Relaxed structures from a DFT study of one Cr atom on free-standing monolayer 1H-MoS2 with a vacancy of one Mo and three of its S neighbours (cut from the upper face)

They can include metastable forms and reference structures, such as a clean host or a free molecule. Learned potentials proposed many of the starting structures, and made any amorphous part.

A slab (CrMo26S51), relaxed in r2SCAN+rVV10:
78
Lattice="14.2758 8.2421 0 -14.2758 8.2421 0 0 0 17" pbc="T T F"
S 0.058 1.768 6.874
S -1.605 4.546 6.903
S 1.614 4.549 6.912
S 0.001 7.316 6.95
S 9.516 7.343 6.904
S 11.093 10.074 6.89
S -3.139 12.796 6.916
S -4.777 4.56 6.988
S 4.758 4.557 6.963
S -9.608 7.311 7.016
S -6.373 7.305 6.998
S -3.186 7.305 6.968
S 3.18 7.321 6.968
S 6.344 7.329 6.97
S -11.123 10.004 6.962
S -7.943 10.049 6.977
S -4.761 10.052 6.97
S -1.578 10.066 6.965
S 1.591 10.077 6.972
S 4.754 10.09 6.995
S 7.928 10.082 6.992
S -6.343 12.808 6.953
S 6.313 12.829 7.023
S 0.044 12.85 6.962
S 3.139 12.889 7.011
S -1.466 15.58 6.997
Cr -14.063 8.217 8.244
Mo -1.553 2.696 8.399
Mo 1.563 2.729 8.444
Mo 11.123 8.229 8.406
Mo -1.589 13.733 8.448
Mo 0.004 5.444 8.467
Mo -3.163 5.461 8.515
Mo 3.169 5.473 8.512
Mo 6.348 5.487 8.513
Mo -7.963 8.234 8.55
Mo -4.764 8.225 8.534
Mo -1.588 8.222 8.512
Mo 1.584 8.23 8.518
Mo 4.758 8.239 8.534
Mo 7.95 8.231 8.52
Mo -9.532 10.97 8.524
Mo -6.345 10.978 8.52
Mo -3.167 10.987 8.515
Mo 0.003 10.992 8.523
Mo 3.154 11.003 8.545
Mo 9.546 10.964 8.531
Mo -4.721 13.744 8.474
Mo -6.352 5.481 8.56
Mo -11.182 8.223 8.574
Mo 6.341 10.986 8.559
Mo 1.556 13.793 8.561
Mo 4.714 13.752 8.583
S -1.539 4.468 10.013
S 1.549 4.51 10.034
S -0.003 7.274 10.048
S 9.61 7.321 10.027
S 11.258 9.973 10.003
S -6.312 12.832 10.049
S -3.143 12.867 10.041
S 1.368 15.68 10.027
S 3.092 1.83 10.065
S -4.732 4.55 10.091
S 4.758 4.567 10.07
S -6.355 7.324 10.102
S -3.161 7.295 10.075
S 3.163 7.304 10.075
S 6.36 7.314 10.077
S -9.58 7.359 10.126
S -7.941 10.075 10.085
S -4.753 10.072 10.077
S -1.584 10.06 10.068
S 1.573 10.063 10.083
S 4.744 10.067 10.1
S 7.96 10.052 10.09
S 3.098 12.841 10.119
S 6.331 12.818 10.121
S -0.048 12.87 10.07

A slab (CrMo26S51, net moment 2 μB), relaxed in r2SCAN+rVV10:
78
Lattice="14.2758 8.2421 0 -14.2758 8.2421 0 0 0 17" pbc="T T F"
Cr -1.336 0.95 6.347
S -3.246 1.877 7.295
S 9.431 7.309 7.34
S -1.599 4.623 7.404
S -3.17 12.736 7.398
S 0.065 12.799 7.423
S -1.571 15.441 7.378
S -7.965 4.61 7.531
S -4.792 4.613 7.493
S 1.641 4.563 7.478
S 4.761 4.58 7.509
S -9.579 7.344 7.536
S -6.366 7.329 7.517
S -3.186 7.336 7.491
S 0.011 7.326 7.487
S 3.184 7.33 7.502
S 6.322 7.333 7.476
S -11.072 10.046 7.494
S -4.766 10.049 7.491
S -7.928 10.066 7.51
S -1.577 10.053 7.479
S 1.602 10.061 7.489
S 4.759 10.087 7.502
S 7.898 10.106 7.474
S -6.369 12.796 7.457
S 3.166 12.857 7.498
S 0.117 1.513 8.036
Mo 11.058 8.192 8.773
Mo -1.579 2.789 8.868
Mo -4.742 13.737 8.948
Mo -1.607 13.689 8.884
Mo -4.753 2.75 8.998
Mo -3.17 5.498 9.033
Mo 0.011 5.468 9.014
Mo 6.357 5.504 9.036
Mo -1.587 8.234 9.041
Mo 7.94 8.244 8.996
Mo -6.334 10.989 9.046
Mo -3.171 10.978 9.027
Mo 0.005 10.984 9.021
Mo 3.169 10.996 9.049
Mo 1.556 13.725 9.04
Mo 1.688 2.798 9.05
Mo -9.565 5.523 9.083
Mo -6.358 5.504 9.074
Mo 3.184 5.511 9.07
Mo -7.94 8.248 9.074
Mo -4.764 8.238 9.065
Mo 1.594 8.24 9.052
Mo -11.127 8.296 9.099
Mo 4.765 8.253 9.057
Mo -9.496 10.995 9.071
Mo 6.338 11.001 9.061
S 1.133 15.782 9.913
S 11.254 9.944 10.41
S -1.56 4.493 10.537
S 9.632 7.33 10.473
S -3.151 12.887 10.523
S -0.082 12.885 10.55
S -4.737 4.549 10.59
S 1.569 4.588 10.619
S 4.789 4.597 10.616
S 7.98 4.609 10.562
S -6.35 7.33 10.634
S -3.164 7.311 10.607
S -0.002 7.297 10.585
S 3.182 7.342 10.62
S 6.386 7.339 10.589
S -9.577 7.378 10.637
S -7.907 10.088 10.62
S -4.744 10.086 10.608
S -1.578 10.076 10.589
S 1.575 10.081 10.598
S 4.757 10.085 10.618
S 7.971 10.066 10.574
S 3.085 12.841 10.614
S 6.321 12.832 10.627
S 3.157 1.862 10.653

A slab (CrMo26S51), relaxed in r2SCAN+rVV10:
78
Lattice="14.2758 8.2421 0 -14.2758 8.2421 0 0 0 17" pbc="T T F"
S -3.258 1.881 6.824
S 0.017 1.762 7.043
S -8.007 4.623 7.046
S -4.828 4.618 6.952
S -1.587 4.557 6.954
S 1.587 4.552 7.047
S -3.198 7.341 7.036
S 6.319 7.341 7.035
S 9.536 7.338 6.954
S -6.397 7.361 7.046
S -11.139 10.046 7.048
S 4.702 10.102 7.045
S 7.862 10.114 6.952
S -3.148 12.834 7.049
S 0.006 12.864 7.048
S -1.515 15.587 7.045
S 4.736 4.59 7.071
S 7.94 4.609 7.067
S -0.022 7.304 7.067
S 3.144 7.326 7.069
S -9.63 7.351 7.069
S -7.953 10.103 7.068
S -4.772 10.098 7.07
S -1.608 10.088 7.071
S 1.549 10.078 7.067
S 3.095 12.907 7.069
Mo -1.737 2.633 8.424
Mo -4.786 2.762 8.44
Mo 11.129 8.429 8.425
Cr -0.005 0.004 8.482
Mo -3.197 5.447 8.529
Mo 7.96 8.287 8.528
Mo 1.571 2.726 8.572
Mo 4.731 2.756 8.625
Mo -0.034 5.426 8.591
Mo -9.589 5.536 8.623
Mo -6.385 5.51 8.576
Mo 3.145 5.493 8.63
Mo 6.34 5.524 8.608
Mo 9.56 5.559 8.592
Mo -4.788 8.245 8.605
Mo -1.615 8.231 8.609
Mo 1.557 8.237 8.623
Mo -11.202 8.255 8.631
Mo -7.983 8.264 8.612
Mo 4.741 8.265 8.604
Mo -6.354 11.017 8.624
Mo -3.185 11.014 8.631
Mo -0.022 11.008 8.625
Mo 3.127 11.023 8.611
Mo 6.311 11.017 8.576
Mo -1.575 13.76 8.573
Mo 1.524 13.815 8.63
S -1.44 0.831 10.071
S -1.662 4.378 10.058
S -4.755 4.513 10.07
S -7.965 4.598 10.143
S -3.201 7.263 10.13
S -12.903 7.449 10.098
S 6.384 7.382 10.129
S 9.652 7.493 10.058
S 7.99 10.102 10.069
S 3.1 1.835 10.17
S 1.524 4.521 10.156
S 4.754 4.598 10.172
S 7.957 4.641 10.155
S -6.381 7.326 10.153
S -0.04 7.273 10.155
S 3.159 7.338 10.173
S -9.604 7.378 10.176
S -7.952 10.091 10.173
S -4.775 10.079 10.174
S -1.606 10.068 10.173
S 1.561 10.082 10.173
S 4.74 10.104 10.152
S -3.153 12.904 10.157
S -0.039 12.881 10.171
S 3.084 12.87 10.175

A slab (CrMo26S51), relaxed in r2SCAN+rVV10:
78
Lattice="14.2758 8.2421 0 -14.2758 8.2421 0 0 0 17" pbc="T T F"
S 0.047 1.747 6.897
S -3.178 1.835 6.875
S 1.613 4.548 6.923
S -1.598 4.573 6.893
S 0.005 7.332 6.95
S 9.516 7.339 6.893
S -3.134 12.813 6.922
S -1.492 15.57 6.897
S -7.961 4.596 7.027
S -4.774 4.569 6.987
S 4.757 4.571 6.965
S -9.584 7.319 7.008
S -6.362 7.315 6.998
S -3.182 7.319 6.969
S 3.181 7.328 6.972
S 6.346 7.338 6.969
S -11.12 10.018 6.962
S -7.939 10.062 6.979
S -4.756 10.065 6.972
S -1.58 10.079 6.965
S 1.592 10.087 6.979
S 4.76 10.095 6.998
S 7.932 10.091 6.987
S -6.347 12.814 6.95
S 0.039 12.864 6.962
S 3.145 12.883 7.008
Mo -1.535 2.713 8.386
Mo 11.157 8.215 8.386
Cr -0.251 0.145 8.453
Mo -4.721 2.725 8.521
Mo 1.55 2.729 8.457
Mo 4.744 2.744 8.523
Mo -3.161 5.47 8.511
Mo 0.002 5.459 8.468
Mo 3.168 5.48 8.516
Mo 6.35 5.496 8.513
Mo -7.953 8.241 8.546
Mo -4.759 8.238 8.536
Mo -1.584 8.236 8.513
Mo 1.587 8.239 8.521
Mo 4.761 8.245 8.536
Mo 7.957 8.245 8.512
Mo -6.341 10.991 8.521
Mo -3.162 11 8.516
Mo -0.005 11.005 8.523
Mo 3.162 11.01 8.546
Mo -4.727 13.753 8.468
Mo -1.59 13.777 8.457
Mo -9.562 5.521 8.583
Mo -6.345 5.49 8.562
Mo -11.138 8.255 8.568
Mo 6.349 10.993 8.562
Mo 1.557 13.761 8.568
S -12.968 7.488 9.84
S -2.98 1.72 9.99
S -1.533 4.476 10.011
S 1.537 4.52 10.037
S -0.002 7.286 10.05
S 9.632 7.332 10.012
S -3.147 12.893 10.038
S 3.093 1.854 10.071
S -4.723 4.55 10.09
S -7.942 4.586 10.121
S 4.76 4.578 10.074
S 7.964 4.601 10.05
S -6.348 7.333 10.104
S -3.157 7.304 10.074
S 3.166 7.312 10.079
S 6.371 7.324 10.075
S -9.57 7.378 10.125
S -7.938 10.088 10.082
S -4.75 10.086 10.079
S -1.585 10.073 10.073
S 1.571 10.073 10.082
S 4.751 10.073 10.104
S 7.974 10.058 10.09
S 3.101 12.842 10.125
S -0.059 12.88 10.071

A slab (CrMo26S51), relaxed in r2SCAN+rVV10:
78
Lattice="14.2758 8.2421 0 -14.2758 8.2421 0 0 0 17" pbc="T T F"
S -3.198 1.847 6.868
S -1.599 4.604 6.894
S 1.62 4.556 6.943
S 9.489 7.325 6.893
S -3.136 12.803 6.942
S 0.06 1.745 6.953
S -7.961 4.596 7.038
S -4.78 4.574 7.001
S 4.766 4.576 6.986
S -9.56 7.329 7.015
S -6.351 7.318 7.013
S -3.182 7.328 6.986
S 0.007 7.33 6.973
S 3.181 7.322 6.994
S 6.338 7.334 6.986
S -11.094 10.034 6.964
S -7.924 10.069 6.995
S -4.751 10.067 6.994
S -1.58 10.069 6.986
S 1.594 10.07 6.996
S 4.762 10.083 7.013
S 7.924 10.095 7.001
S -6.345 12.813 6.972
S 0.039 12.832 6.962
S 3.149 12.856 7.015
S -1.481 15.56 6.952
Mo -1.558 2.745 8.38
Mo 11.12 8.219 8.379
Mo -4.724 2.727 8.532
Mo 1.579 2.736 8.464
Mo 4.758 2.75 8.539
Mo -3.166 5.479 8.523
Mo 0.001 5.46 8.491
Mo 3.17 5.48 8.54
Mo 6.354 5.498 8.536
Mo 9.548 5.511 8.489
Mo -1.584 8.233 8.536
Mo 1.589 8.232 8.544
Mo 7.948 8.244 8.523
Mo -6.334 10.992 8.543
Mo -3.161 10.998 8.54
Mo -0.003 10.989 8.539
Mo -1.58 13.748 8.463
Cr -0.434 0.25 8.577
Mo -9.566 5.523 8.587
Mo -6.349 5.494 8.576
Mo -7.939 8.244 8.558
Mo -4.756 8.241 8.558
Mo 4.761 8.24 8.557
Mo -11.106 8.288 8.565
Mo 3.167 10.996 8.558
Mo 6.344 10.993 8.576
Mo 1.545 13.716 8.564
S -12.992 7.5 9.684
S -2.963 1.71 9.998
S -1.546 4.485 10.024
S 9.619 7.338 10.022
S 3.102 1.865 10.095
S -4.726 4.55 10.101
S 1.538 4.519 10.063
S -7.951 4.59 10.132
S 4.766 4.578 10.097
S 7.968 4.602 10.072
S -6.345 7.333 10.122
S -3.159 7.303 10.096
S -0.002 7.283 10.073
S 3.167 7.307 10.105
S 6.372 7.326 10.096
S -9.566 7.388 10.129
S -7.931 10.088 10.101
S -4.744 10.088 10.105
S -1.582 10.068 10.097
S 1.574 10.067 10.101
S 4.753 10.07 10.122
S 7.973 10.06 10.1
S 3.094 12.832 10.129
S -3.145 12.892 10.061
S -0.064 12.865 10.094
